Relaxed point defects in Si7C7H4 (Amm2)

Each is one defect in a periodic cell, named by the atoms that it adds and removes. Nearby atoms may have rearranged, and its site needn't be the most stable one. Unless it was free, the lattice is the bulk crystal's, which may come from another functional.

Si in place of one H atom (C42H23Si43, charge -1), loosely relaxed in r2SCAN+rVV10:
108
Lattice="-9.2581 0 0 -3.086 0 -8.7399 0 -13.1888 2.185" pbc="T T T"
C -10.81 -3.072 -7.638
C -7.725 -3.06 -7.643
C -4.64 -3.061 -7.64
C -10.805 -0.008 -7.641
C -7.718 0.001 -7.647
C -4.632 0 -7.645
H -10.82 -5.824 -7.381
H -7.724 -5.811 -7.392
H -4.649 -5.81 -7.392
H -9.216 -7.736 -7.06
H -3.125 -7.731 -7.064
H -6.168 -7.685 -7.032
Si -9.264 -13.184 -6.545
Si -6.176 -13.163 -6.547
Si -3.088 -13.185 -6.545
Si -9.255 -10.131 -6.543
Si -6.172 -10.11 -6.534
Si -3.086 -10.125 -6.541
Si -10.815 -4.591 -6.535
Si -7.725 -4.58 -6.543
Si -4.643 -4.581 -6.538
Si -10.808 -1.532 -6.542
Si -7.722 -1.522 -6.545
Si -4.634 -1.524 -6.543
C -10.796 -10.138 -5.467
C -7.717 -10.127 -5.464
C -4.627 -10.132 -5.463
C -9.268 -4.563 -5.491
C -6.186 -4.559 -5.489
C -3.101 -4.567 -5.484
C -9.263 -1.53 -5.456
C -6.18 -1.529 -5.456
C -3.092 -1.538 -5.455
H -10.805 -7.38 -5.223
H -7.711 -7.376 -5.224
H -4.596 -7.37 -5.206
H -9.261 -5.474 -4.873
H -6.191 -5.472 -4.873
H -3.108 -5.482 -4.869
Si -10.806 -11.66 -4.358
Si -7.72 -11.655 -4.368
Si -4.624 -11.659 -4.358
Si -10.809 -8.617 -4.379
Si -7.709 -8.608 -4.375
Si -4.604 -8.611 -4.371
Si -9.268 -3.06 -4.36
Si -6.182 -3.058 -4.357
Si -3.096 -3.06 -4.358
Si -3.09 -0.004 -4.359
C -9.257 -11.657 -3.275
C -6.176 -11.657 -3.279
C -3.087 -11.673 -3.266
C -3.073 -8.668 -3.32
C -9.257 -8.629 -3.327
C -6.161 -8.629 -3.326
C -7.726 -3.07 -3.274
C -4.643 -3.047 -3.276
C -1.551 -3.044 -3.278
C -7.718 0.001 -3.274
C -4.628 -0.001 -3.274
C -1.549 -0.004 -3.274
H -4.677 -5.752 -3.059
H -1.513 -5.753 -3.05
H -7.735 -5.821 -3.009
H -9.244 -7.717 -2.709
H -6.177 -7.719 -2.703
Si -9.264 -13.179 -2.176
Si -6.174 -13.179 -2.177
Si -9.256 -10.125 -2.175
Si -6.173 -10.125 -2.176
Si -3.083 -10.118 -2.162
Si -7.728 -4.586 -2.165
Si -4.641 -4.557 -2.171
Si -1.551 -4.55 -2.171
Si -7.721 -1.528 -2.175
Si -4.636 -1.516 -2.174
Si -1.553 -1.519 -2.176
Si -3.067 -7.424 -1.914
C -4.643 -10.152 -1.101
C -1.527 -10.157 -1.098
C -7.714 -10.107 -1.095
C -9.27 -4.555 -1.115
C -6.183 -4.56 -1.117
C -3.096 -4.482 -1.125
C -9.265 -1.534 -1.085
C -6.18 -1.534 -1.084
C -3.093 -1.501 -1.086
H -4.998 -7.419 -0.897
H -1.196 -7.437 -0.938
H -7.712 -7.366 -0.814
H -9.28 -5.472 -0.505
H -6.182 -5.476 -0.505
H -3.093 -5.369 -0.477
Si -4.636 -11.659 0.004
Si -1.536 -11.661 0.003
Si -7.716 -11.649 0.005
Si -7.713 -8.603 0.031
Si -4.595 -8.613 -0.042
Si -1.577 -8.62 -0.042
Si -9.267 -3.061 0.017
Si -6.183 -3.063 0.014
Si -3.094 -3.017 0.014
C -9.257 -11.661 1.098
C -6.174 -11.663 1.096
C -3.085 -11.638 1.094
C -9.279 -8.643 1.056
C -6.151 -8.649 1.061
C -3.085 -8.592 1.086

C in place of one Si atom (C43H24Si41, charge +2), loosely relaxed in r2SCAN+rVV10:
108
Lattice="-9.2581 0 0 -3.086 0 -8.7399 0 -13.1888 2.185" pbc="T T T"
C -4.446 -0.007 -7.83
C -10.814 -3.071 -7.649
C -7.727 -3.085 -7.649
C -4.651 -3.094 -7.647
C -7.656 -0.006 -7.632
H -10.828 -5.831 -7.401
H -7.728 -5.837 -7.387
H -4.644 -5.846 -7.365
C -10.495 -0.006 -7.424
H -9.284 -7.713 -7.065
H -6.179 -7.701 -7.066
H -3.081 -7.861 -6.994
Si -6.187 -10.1 -6.551
Si -7.69 -1.556 -6.559
Si -4.594 -1.553 -6.605
Si -3.115 -10.203 -6.518
Si -9.262 -10.114 -6.547
Si -10.822 -4.61 -6.541
Si -7.73 -4.609 -6.536
Si -4.647 -4.61 -6.523
Si -10.806 -1.599 -6.514
C -10.81 -10.129 -5.466
C -7.724 -10.113 -5.466
C -4.647 -10.106 -5.465
C -9.276 -4.575 -5.491
C -6.195 -4.568 -5.476
C -3.096 -4.576 -5.48
C -9.225 -1.533 -5.455
C -6.139 -1.523 -5.496
C -3.089 -1.538 -5.468
H -10.817 -7.376 -5.226
H -7.723 -7.364 -5.208
H -4.644 -7.365 -5.196
H -9.282 -5.489 -4.874
H -3.092 -5.486 -4.858
H -6.2 -5.474 -4.848
Si -7.687 -11.642 -4.375
Si -4.592 -11.646 -4.422
Si -10.816 -8.591 -4.358
Si -7.725 -8.59 -4.354
Si -9.264 -3.092 -4.353
Si -6.175 -3.061 -4.366
Si -3.104 -3.081 -4.357
Si -9.25 -0.005 -4.367
Si -6.157 -0.005 -4.39
Si -3.098 -0.004 -4.38
Si -10.802 -11.601 -4.329
Si -4.644 -8.592 -4.342
C -9.222 -11.666 -3.27
C -6.136 -11.678 -3.313
C -3.086 -11.659 -3.285
C -9.271 -8.622 -3.308
C -6.191 -8.629 -3.293
C -3.092 -8.621 -3.299
C -4.642 -3.082 -3.276
C -1.545 -3.065 -3.271
C -7.736 -3.031 -3.259
C -7.707 -0.008 -3.296
C -4.631 -0.007 -3.281
C -1.547 -0.006 -3.294
H -7.775 -5.793 -3.018
H -4.655 -5.837 -3.029
H -1.504 -5.816 -3.006
H -9.277 -7.707 -2.693
H -6.191 -7.721 -2.667
H -3.089 -7.71 -2.678
Si -9.261 -10.106 -2.171
Si -6.171 -10.138 -2.184
Si -3.1 -10.116 -2.173
Si -7.732 -4.568 -2.163
Si -4.647 -4.613 -2.174
Si -1.549 -4.587 -2.158
Si -4.649 -1.55 -2.194
Si -7.735 -1.482 -2.159
Si -1.598 -1.524 -2.202
C -7.733 -10.167 -1.077
C -4.638 -10.118 -1.094
C -1.541 -10.133 -1.087
C -6.188 -4.572 -1.123
C -3.101 -4.586 -1.128
C -9.268 -4.469 -1.119
C -3.103 -1.55 -1.096
C -6.187 -1.539 -1.082
C -9.305 -1.315 -0.963
H -4.648 -7.365 -0.852
H -7.773 -7.405 -0.838
H -1.494 -7.382 -0.826
H -6.208 -5.486 -0.507
H -3.097 -5.499 -0.509
H -9.258 -5.339 -0.437
C -0.381 -0.005 -0.27
Si -3.09 -0.004 -0.06
Si -7.73 -11.718 0.021
Si -1.595 -11.676 -0.019
Si -4.648 -11.65 -0.013
Si -7.728 -8.63 0.018
Si -4.641 -8.586 0.007
Si -1.545 -8.609 0.024
Si -6.18 -3.085 0.01
Si -3.104 -3.1 0.005
Si -9.291 -2.998 0.038
Si -6.107 -0.005 -0.031
C -6.184 -11.661 1.101
C -3.102 -11.649 1.085
C -9.264 -8.731 1.063
C -6.183 -8.627 1.058
C -3.096 -8.614 1.056
C -9.302 -11.882 1.216

C in place of one Si atom (C43H24Si41, charge +1, atomic moments summing to 0.5 μB), loosely relaxed in r2SCAN+rVV10:
108
Lattice="-9.2581 0 0 -3.086 0 -8.7399 0 -13.1888 2.185" pbc="T T T"
C -4.458 -0.006 -7.832
C -10.812 -3.07 -7.646
C -7.725 -3.081 -7.648
C -4.648 -3.089 -7.648
C -7.671 -0.006 -7.646
C -10.622 -0.006 -7.527
H -10.82 -5.828 -7.389
H -7.723 -5.832 -7.38
H -4.642 -5.837 -7.363
H -9.275 -7.715 -7.062
H -6.178 -7.707 -7.067
H -3.084 -7.861 -6.992
Si -6.187 -10.109 -6.551
Si -7.702 -1.544 -6.556
Si -4.592 -1.544 -6.603
Si -3.108 -10.206 -6.517
Si -9.266 -10.121 -6.546
Si -10.816 -4.598 -6.54
Si -7.729 -4.599 -6.535
Si -4.642 -4.6 -6.524
Si -10.792 -1.561 -6.535
C -10.811 -10.131 -5.463
C -7.723 -10.118 -5.465
C -4.647 -10.111 -5.465
C -9.272 -4.569 -5.486
C -6.192 -4.563 -5.477
C -3.093 -4.57 -5.481
C -9.24 -1.542 -5.455
C -6.143 -1.522 -5.498
C -3.085 -1.539 -5.472
H -10.814 -7.378 -5.212
H -7.722 -7.369 -5.2
H -4.645 -7.369 -5.189
H -9.279 -5.483 -4.871
H -6.194 -5.469 -4.85
H -3.089 -5.481 -4.861
Si -7.702 -11.655 -4.372
Si -4.592 -11.656 -4.419
Si -10.791 -11.639 -4.351
Si -10.814 -8.603 -4.358
Si -7.727 -8.6 -4.352
Si -9.258 -3.073 -4.356
Si -6.175 -3.054 -4.365
Si -3.096 -3.07 -4.36
Si -9.25 -0.005 -4.379
Si -6.162 -0.005 -4.39
Si -3.098 -0.005 -4.387
Si -4.642 -8.6 -4.342
C -9.239 -11.657 -3.271
C -6.142 -11.678 -3.314
C -3.084 -11.66 -3.289
C -9.27 -8.63 -3.303
C -6.19 -8.636 -3.293
C -3.091 -8.627 -3.299
C -4.638 -3.078 -3.279
C -1.541 -3.061 -3.267
C -7.733 -3.034 -3.255
C -7.709 -0.006 -3.296
C -4.632 -0.006 -3.285
C -1.55 -0.005 -3.298
H -7.769 -5.794 -3.009
H -4.647 -5.831 -3.026
H -1.503 -5.812 -3.002
H -9.278 -7.715 -2.69
H -6.191 -7.728 -2.668
H -3.087 -7.716 -2.679
Si -9.257 -10.126 -2.172
Si -6.174 -10.145 -2.181
Si -3.095 -10.128 -2.176
Si -7.727 -4.564 -2.161
Si -4.642 -4.603 -2.174
Si -1.544 -4.58 -2.159
Si -7.731 -1.481 -2.157
Si -4.651 -1.544 -2.193
Si -1.59 -1.516 -2.196
C -7.732 -10.165 -1.071
C -4.637 -10.122 -1.095
C -1.54 -10.137 -1.084
C -6.182 -4.571 -1.121
C -3.096 -4.58 -1.127
C -9.265 -4.469 -1.118
C -6.183 -1.537 -1.084
C -3.106 -1.549 -1.099
C -9.308 -1.323 -0.971
H -7.77 -7.405 -0.83
H -4.645 -7.371 -0.848
H -1.498 -7.386 -0.822
H -6.193 -5.485 -0.505
H -3.093 -5.492 -0.509
H -9.257 -5.338 -0.436
C -0.348 -0.005 -0.248
Si -3.095 -0.005 -0.051
Si -7.73 -11.719 0.027
Si -4.65 -11.656 -0.01
Si -1.589 -11.683 -0.013
Si -7.726 -8.634 0.021
Si -4.64 -8.596 0.008
Si -1.543 -8.617 0.023
Si -6.181 -3.078 0.011
Si -3.103 -3.09 0.006
Si -9.281 -2.993 0.039
Si -6.14 -0.005 -0.01
C -6.182 -11.662 1.099
C -3.105 -11.651 1.084
C -9.264 -8.73 1.066
C -6.18 -8.628 1.061
C -3.094 -8.619 1.055
C -9.307 -11.876 1.212

C in place of one H atom (C43H23Si42, charge +3), loosely relaxed in r2SCAN+rVV10:
108
Lattice="-9.2581 0 0 -3.086 0 -8.7399 0 -13.1888 2.185" pbc="T T T"
C -10.774 -3.076 -7.667
C -7.698 -3.079 -7.665
C -4.61 -3.059 -7.678
H -10.797 -5.837 -7.4
H -7.7 -5.837 -7.406
H -4.603 -5.814 -7.416
H -6.155 -7.675 -7.074
H -3.061 -7.665 -7.073
H -9.241 -7.699 -7.036
Si -9.192 -10.139 -6.585
Si -6.142 -10.11 -6.58
Si -3.067 -10.097 -6.595
Si -10.784 -4.594 -6.565
Si -7.695 -4.604 -6.559
Si -4.62 -4.574 -6.572
Si -10.778 -1.536 -6.561
Si -7.687 -1.533 -6.564
Si -4.608 -1.52 -6.563
C -10.776 -13.181 -5.473
C -7.688 -13.183 -5.474
C -4.601 -13.168 -5.475
C -10.772 -10.124 -5.499
C -7.673 -10.111 -5.477
C -4.577 -10.089 -5.47
C -9.246 -4.578 -5.505
C -6.153 -4.568 -5.512
C -3.075 -4.538 -5.53
C -9.233 -1.536 -5.478
C -6.146 -1.53 -5.474
C -3.062 -1.521 -5.476
H -4.651 -7.297 -5.278
H -7.619 -7.347 -5.235
H -9.23 -5.482 -4.868
H -6.147 -5.477 -4.887
H -3.134 -5.444 -4.918
Si -4.723 -8.553 -4.493
Si -10.767 -11.686 -4.355
Si -7.676 -11.66 -4.376
Si -4.606 -11.649 -4.371
Si -10.56 -8.732 -4.437
Si -7.626 -8.588 -4.41
Si -9.214 -3.072 -4.388
Si -6.151 -3.07 -4.382
Si -3.089 -3.056 -4.389
Si -9.222 -0.003 -4.382
C -2.643 -7.66 -3.846
H -2.723 -6.572 -3.839
C -9.225 -11.639 -3.29
C -6.14 -11.637 -3.285
C -3.058 -11.621 -3.289
C -9.165 -8.577 -3.336
C -6.12 -8.592 -3.294
C -7.693 -3.075 -3.29
C -4.609 -3.074 -3.289
C -1.524 -3.068 -3.31
H -7.691 -5.838 -3.04
H -4.622 -5.832 -3.04
C -3.285 -8.406 -2.904
H -9.22 -7.662 -2.727
H -6.157 -7.661 -2.707
Si -6.145 -13.187 -2.195
Si -3.066 -13.187 -2.192
Si -9.216 -10.133 -2.178
Si -6.141 -10.124 -2.173
H -3.86 -7.81 -2.177
Si -7.675 -4.6 -2.202
Si -4.63 -4.592 -2.197
Si -7.684 -1.529 -2.195
Si -4.61 -1.531 -2.194
Si -1.519 -1.486 -2.18
Si -3.092 -10.17 -2.115
Si -1.521 -4.322 -2.022
C -7.687 -13.18 -1.107
C -4.602 -13.183 -1.105
C -1.514 -13.171 -1.116
C -7.687 -10.087 -1.105
C -4.624 -10.113 -1.066
C -1.511 -10.076 -1.115
C -9.231 -4.597 -1.146
C -6.153 -4.58 -1.133
C -3.07 -4.603 -1.149
C -9.233 -1.52 -1.107
C -6.148 -1.533 -1.104
C -3.062 -1.524 -1.106
H -1.514 -7.333 -0.866
H -7.667 -7.338 -0.847
H -4.686 -7.331 -0.763
H -9.291 -5.473 -0.484
H -6.153 -5.488 -0.507
H -3.009 -5.476 -0.483
Si -7.686 -11.651 -0.012
Si -4.608 -11.667 0.005
Si -1.514 -11.645 -0.008
Si -7.687 -8.567 0.003
Si -4.625 -8.586 0.048
Si -1.518 -8.553 0.002
Si -6.148 -3.071 -0.015
Si -9.226 -3.034 0.01
Si -3.077 -3.035 0.01
Si -6.145 -0.007 -0.007
C -6.149 -11.656 1.086
C -9.229 -11.631 1.077
C -3.052 -11.642 1.08
C -9.231 -8.583 1.053
C -6.166 -8.616 1.087
C -3.058 -8.594 1.055
Si -9.232 -13.173 2.178
Si -3.06 -13.178 2.181

C in place of one H atom (C43H23Si42, charge -1), loosely relaxed in r2SCAN+rVV10:
108
Lattice="-9.2581 0 0 -3.086 0 -8.7399 0 -13.1888 2.185" pbc="T T T"
C -10.802 -3.078 -7.64
C -7.716 -3.075 -7.643
C -4.631 -3.077 -7.642
C -10.801 -0.004 -7.638
C -7.713 -0.002 -7.645
C -4.628 0 -7.641
H -10.806 -5.827 -7.381
H -7.72 -5.823 -7.385
H -4.632 -5.823 -7.385
H -9.224 -7.716 -7.084
H -6.17 -7.676 -7.078
H -3.123 -7.717 -7.084
Si -6.167 -10.084 -6.554
Si -9.261 -13.186 -6.543
Si -6.17 -13.181 -6.547
Si -3.085 -13.187 -6.542
Si -9.257 -10.107 -6.542
Si -3.087 -10.102 -6.538
Si -10.805 -4.596 -6.534
Si -7.718 -4.593 -6.538
Si -4.631 -4.594 -6.535
Si -10.804 -1.537 -6.542
Si -7.714 -1.533 -6.546
Si -4.628 -1.534 -6.545
C -7.711 -10.109 -5.466
C -9.259 -4.57 -5.487
C -6.176 -4.569 -5.488
C -3.089 -4.58 -5.483
C -3.086 -1.553 -5.452
C -9.257 -1.536 -5.455
C -6.172 -1.536 -5.455
C -10.809 -10.105 -5.44
C -4.622 -10.101 -5.444
H -7.716 -7.366 -5.206
H -10.799 -7.327 -5.177
H -4.624 -7.326 -5.165
H -9.258 -5.48 -4.867
H -6.177 -5.479 -4.867
H -3.091 -5.491 -4.863
Si -10.807 -11.655 -4.351
Si -7.714 -11.651 -4.37
Si -4.623 -11.653 -4.353
Si -10.817 -8.573 -4.353
Si -7.715 -8.598 -4.357
Si -9.261 -3.069 -4.357
Si -6.171 -3.069 -4.356
Si -3.087 -3.078 -4.354
Si -3.086 -0.021 -4.354
Si -4.614 -8.575 -4.347
C -9.253 -11.66 -3.277
C -6.174 -11.661 -3.278
C -3.086 -11.689 -3.262
C -9.266 -8.62 -3.307
C -6.166 -8.621 -3.305
C -7.717 -3.075 -3.274
C -4.634 -3.073 -3.273
C -1.542 -3.073 -3.273
C -7.714 0 -3.269
C -4.626 -0.009 -3.263
C -1.543 -0.01 -3.266
C -3.086 -8.612 -3.212
H -4.665 -5.797 -3.054
H -7.721 -5.822 -3.014
H -1.514 -5.806 -3.04
H -9.254 -7.718 -2.674
H -6.178 -7.72 -2.67
Si -9.259 -13.185 -2.174
Si -6.169 -13.185 -2.174
Si -9.26 -10.13 -2.175
Si -6.172 -10.132 -2.174
Si -3.087 -10.136 -2.153
Si -7.718 -4.592 -2.165
Si -4.63 -4.601 -2.176
Si -1.545 -4.6 -2.175
Si -7.715 -1.535 -2.174
Si -4.628 -1.538 -2.173
Si -1.545 -1.539 -2.174
C -3.081 -7.748 -2.073
C -4.642 -10.151 -1.099
C -1.532 -10.152 -1.1
C -7.716 -10.114 -1.097
C -9.26 -4.567 -1.117
C -6.174 -4.57 -1.118
C -3.088 -4.568 -1.127
C -9.257 -1.537 -1.082
C -6.173 -1.537 -1.083
C -3.086 -1.536 -1.083
H -4.892 -7.364 -0.891
H -1.269 -7.364 -0.888
H -7.719 -7.372 -0.829
H -3.085 -5.51 -0.557
H -9.26 -5.482 -0.503
H -6.177 -5.483 -0.503
Si -4.595 -8.581 -0.077
Si -1.57 -8.58 -0.073
Si -4.638 -11.653 0.012
Si -1.532 -11.655 0.01
Si -7.716 -11.646 0.012
Si -7.716 -8.603 0.025
Si -9.259 -3.072 0.013
Si -6.173 -3.073 0.011
Si -3.086 -3.077 0.008
C -9.278 -8.638 1.049
C -6.152 -8.637 1.047
C -3.083 -8.581 1.036
C -9.255 -11.654 1.109
C -6.177 -11.655 1.107
C -3.081 -11.643 1.102

C in place of one H atom (C43H23Si42, charge +2, atomic moments summing to 0.5 μB), loosely relaxed in r2SCAN+rVV10:
108
Lattice="-9.2581 0 0 -3.086 0 -8.7399 0 -13.1888 2.185" pbc="T T T"
C -10.784 -3.074 -7.664
C -7.706 -3.083 -7.664
C -4.621 -3.06 -7.674
C -7.691 -0.001 -7.66
H -10.804 -5.833 -7.404
H -7.712 -5.836 -7.406
H -4.622 -5.81 -7.423
H -9.229 -7.697 -7.054
H -6.146 -7.687 -7.071
H -3.064 -7.677 -7.06
Si -9.203 -10.127 -6.578
Si -6.14 -10.106 -6.573
Si -3.078 -10.086 -6.565
Si -10.798 -4.597 -6.562
Si -7.707 -4.606 -6.556
Si -4.63 -4.579 -6.572
Si -10.782 -1.529 -6.561
Si -7.695 -1.534 -6.564
Si -4.615 -1.517 -6.561
C -10.776 -13.18 -5.475
C -4.607 -13.171 -5.472
C -10.774 -10.103 -5.476
C -7.681 -10.12 -5.483
C -4.601 -10.086 -5.463
C -9.258 -4.58 -5.504
C -6.164 -4.57 -5.511
C -3.089 -4.544 -5.53
C -9.239 -1.543 -5.474
C -6.155 -1.535 -5.473
C -3.067 -1.523 -5.473
H -7.699 -7.373 -5.222
H -4.734 -7.347 -5.229
H -9.248 -5.488 -4.875
H -6.152 -5.483 -4.895
H -3.152 -5.47 -4.945
Si -10.767 -11.67 -4.36
Si -7.681 -11.659 -4.378
Si -4.608 -11.637 -4.373
Si -10.561 -8.693 -4.386
Si -7.658 -8.613 -4.388
Si -4.713 -8.57 -4.38
Si -9.223 -3.077 -4.386
Si -6.16 -3.072 -4.381
Si -3.098 -3.062 -4.389
Si -9.227 -0.005 -4.381
C -2.467 -7.464 -3.938
H -2.377 -6.42 -3.653
C -9.225 -11.654 -3.287
C -6.146 -11.646 -3.284
C -3.055 -11.619 -3.291
C -9.158 -8.641 -3.289
C -6.191 -8.617 -3.29
C -7.702 -3.08 -3.286
C -4.618 -3.073 -3.287
C -1.532 -3.075 -3.308
C -3.277 -8.393 -3.138
H -7.701 -5.84 -3.037
H -4.637 -5.829 -3.044
H -9.191 -7.716 -2.695
H -6.203 -7.694 -2.69
H -3.687 -7.85 -2.27
Si -6.15 -13.185 -2.196
Si -3.067 -13.173 -2.197
Si -9.204 -10.15 -2.162
Si -6.152 -10.12 -2.178
Si -3.055 -10.103 -2.177
Si -7.685 -4.606 -2.198
Si -4.64 -4.598 -2.201
Si -7.692 -1.53 -2.195
Si -4.616 -1.524 -2.197
Si -1.526 -1.487 -2.179
Si -1.531 -4.337 -2.024
C -7.692 -13.186 -1.103
C -4.606 -13.179 -1.108
C -1.517 -13.175 -1.113
C -7.681 -10.114 -1.083
C -4.601 -10.092 -1.107
C -1.506 -10.091 -1.114
C -9.241 -4.597 -1.141
C -6.162 -4.576 -1.132
C -3.082 -4.601 -1.146
C -9.239 -1.523 -1.104
C -6.153 -1.534 -1.104
C -3.07 -1.526 -1.107
H -7.675 -7.359 -0.852
H -1.518 -7.349 -0.872
H -4.656 -7.331 -0.799
H -9.297 -5.477 -0.483
H -6.158 -5.487 -0.512
H -3.03 -5.48 -0.488
Si -7.688 -11.654 0.002
Si -4.599 -11.645 -0.014
Si -1.515 -11.638 -0.006
Si -7.689 -8.583 0.007
Si -4.614 -8.58 0.021
Si -1.516 -8.569 -0.001
Si -6.158 -3.069 -0.012
Si -9.238 -3.034 0.013
Si -3.084 -3.035 0.01
Si -6.144 0 -0.01
C -3.06 -8.598 1.048
C -6.144 -11.65 1.083
C -9.232 -11.631 1.091
C -3.056 -11.641 1.077
C -9.233 -8.588 1.056
C -6.155 -8.614 1.07
Si -9.237 -13.168 2.182
Si -3.064 -13.172 2.178

C in place of one H atom (C43H23Si42, charge -2, atomic moments summing to 0.5 μB), loosely relaxed in r2SCAN+rVV10:
108
Lattice="-9.2581 0 0 -3.086 0 -8.7399 0 -13.1888 2.185" pbc="T T T"
C -7.726 -3.063 -7.654
C -4.627 -3.064 -7.656
C -10.807 -2.999 -7.68
H -10.806 -5.665 -7.54
H -7.73 -5.804 -7.405
H -4.627 -5.805 -7.407
H -6.183 -7.703 -7.071
H -9.322 -7.746 -7.04
H -3.038 -7.743 -7.042
Si -6.177 -13.185 -6.554
Si -9.276 -10.103 -6.553
Si -3.081 -10.105 -6.553
Si -10.807 -1.569 -6.587
Si -7.727 -1.534 -6.553
Si -4.625 -1.536 -6.555
Si -6.18 -10.106 -6.549
Si -7.747 -4.577 -6.546
Si -4.607 -4.578 -6.547
Si -10.803 -5.433 -6.072
C -10.807 -13.164 -5.46
C -7.721 -13.183 -5.465
C -4.632 -13.184 -5.467
C -10.809 -10.102 -5.469
C -7.727 -10.1 -5.47
C -4.633 -10.101 -5.472
C -6.177 -4.558 -5.519
C -9.265 -1.529 -5.466
C -6.175 -1.53 -5.467
C -3.087 -1.53 -5.466
C -10.783 -7.092 -5.429
C -9.216 -4.628 -5.407
C -3.138 -4.63 -5.41
H -7.678 -7.357 -5.19
H -4.683 -7.358 -5.191
H -6.177 -5.469 -4.899
H -8.902 -5.407 -4.69
H -3.449 -5.411 -4.694
Si -10.809 -11.636 -4.384
Si -7.727 -11.645 -4.374
Si -4.63 -11.645 -4.376
Si -10.807 -8.515 -4.419
Si -9.271 -3.073 -4.384
Si -6.176 -3.07 -4.372
Si -3.081 -3.075 -4.385
Si -9.266 0 -4.38
Si -7.739 -8.584 -4.347
Si -4.622 -8.586 -4.347
C -9.267 -11.65 -3.284
C -6.177 -11.651 -3.288
C -3.092 -11.65 -3.286
C -9.276 -8.632 -3.293
C -6.18 -8.632 -3.303
C -3.082 -8.632 -3.296
C -7.72 -3.069 -3.285
C -4.632 -3.069 -3.285
C -1.549 -3.061 -3.285
H -7.696 -5.817 -2.996
H -4.651 -5.82 -2.983
H -1.554 -5.8 -3.021
H -9.284 -7.717 -2.681
H -6.18 -7.723 -2.68
H -3.073 -7.714 -2.688
Si -6.176 -13.186 -2.19
Si -3.089 -13.187 -2.198
Si -9.266 -10.12 -2.18
Si -6.178 -10.125 -2.178
Si -3.093 -10.119 -2.181
Si -7.716 -4.575 -2.161
Si -4.644 -4.573 -2.157
Si -1.542 -4.573 -2.171
Si -7.718 -1.531 -2.182
Si -4.637 -1.53 -2.188
Si -1.545 -1.527 -2.188
C -7.72 -13.185 -1.102
C -4.629 -13.182 -1.103
C -1.552 -13.18 -1.103
C -7.721 -10.133 -1.099
C -4.634 -10.128 -1.096
C -1.553 -10.122 -1.095
C -9.261 -4.553 -1.123
C -3.09 -4.554 -1.123
C -6.179 -4.547 -1.112
C -9.271 -1.524 -1.109
C -6.167 -1.523 -1.106
C -3.091 -1.527 -1.097
H -7.722 -7.393 -0.88
H -4.623 -7.377 -0.866
H -1.567 -7.37 -0.858
H -9.249 -5.459 -0.496
H -6.196 -5.453 -0.485
H -3.089 -5.465 -0.503
Si -7.72 -11.657 0.002
Si -4.638 -11.655 0.003
Si -1.548 -11.653 0.001
Si -7.721 -8.607 -0.008
Si -4.638 -8.599 -0.004
Si -1.55 -8.597 -0.002
Si -9.21 -3.058 0.039
Si -6.229 -3.054 0.043
Si -3.09 -3.06 0.013
Si -9.255 0.001 -0.003
C -9.266 -8.625 1.03
C -6.177 -8.626 1.028
C -3.094 -8.613 1.05
C -6.176 -11.65 1.094
C -9.265 -11.65 1.09
C -3.092 -11.649 1.094
Si -6.186 -13.187 2.184
